Relaxed crystal structures

V4O3F2 (P-3m1), relaxed in r2SCAN+U+rVV10:
{"group": "P-3m1", "cell": {"a": 3.169, "c": 11.028}, "sites": [["O", "1a", 0, 0, 0], ["V", "2d", "1/3", "2/3", 0.1045], ["O", "2d", "2/3", "1/3", 0.2093], ["V", "2c", 0, 0, 0.3107], ["F", "2d", "1/3", "2/3", 0.4017]]}

V8O7F2 (R-3m), relaxed in r2SCAN+U+rVV10:
{"group": "R-3m", "cell": {"a": 3.158, "c": 60.886}, "sites": [["O", "3a", 0, 0, 0], ["V", "6c", 0, 0, 0.3523], ["O", "6c", 0, 0, 0.7046], ["V", "6c", 0, 0, 0.0568], ["O", "6c", 0, 0, 0.4091], ["V", "6c", 0, 0, 0.7614], ["O", "6c", 0, 0, 0.1138], ["V", "6c", 0, 0, 0.4656], ["F", "6c", 0, 0, 0.8155]]}

V8O7F2 (R-3m), relaxed in r2SCAN+U+rVV10:
{"group": "R-3m", "cell": {"a": 3.117, "c": 65.455}, "sites": [["O", "3a", 0, 0, 0], ["V", "6c", 0, 0, 0.3525], ["O", "6c", 0, 0, 0.705], ["V", "6c", 0, 0, 0.0575], ["O", "6c", 0, 0, 0.4101], ["V", "6c", 0, 0, 0.7626], ["O", "6c", 0, 0, 0.1151], ["V", "6c", 0, 0, 0.4676], ["F", "6c", 0, 0, 0.8164]]}

V8O7F2 (P-3m1), relaxed in r2SCAN+U+rVV10:
{"group": "P-3m1", "cell": {"a": 3.16, "c": 20.217}, "sites": [["O", "1a", 0, 0, 0], ["V", "2d", "1/3", "2/3", 0.057], ["O", "2d", "2/3", "1/3", 0.114], ["V", "2c", 0, 0, 0.171], ["O", "2d", "1/3", "2/3", 0.2281], ["V", "2d", "2/3", "1/3", 0.2852], ["O", "2c", 0, 0, 0.3426], ["V", "2d", "1/3", "2/3", 0.398], ["F", "2d", "2/3", "1/3", 0.448]]}

V6O5F2 (R-3m), relaxed in r2SCAN+U+rVV10:
{"group": "R-3m", "cell": {"a": 3.164, "c": 46.749}, "sites": [["O", "3a", 0, 0, 0], ["V", "6c", 0, 0, 0.358], ["O", "6c", 0, 0, 0.7159], ["V", "6c", 0, 0, 0.0739], ["O", "6c", 0, 0, 0.432], ["V", "6c", 0, 0, 0.7893], ["F", "6c", 0, 0, 0.1442]]}

V7O6F2 (R-3m), relaxed in r2SCAN+U+rVV10:
{"group": "R-3m", "cell": {"a": 3.161, "c": 53.701}, "sites": [["V", "3a", 0, 0, 0], ["O", "6c", 0, 0, 0.6881], ["V", "6c", 0, 0, 0.3762], ["O", "6c", 0, 0, 0.0644], ["V", "6c", 0, 0, 0.7525], ["O", "6c", 0, 0, 0.4408], ["V", "6c", 0, 0, 0.1283], ["F", "6c", 0, 0, 0.8138]]}
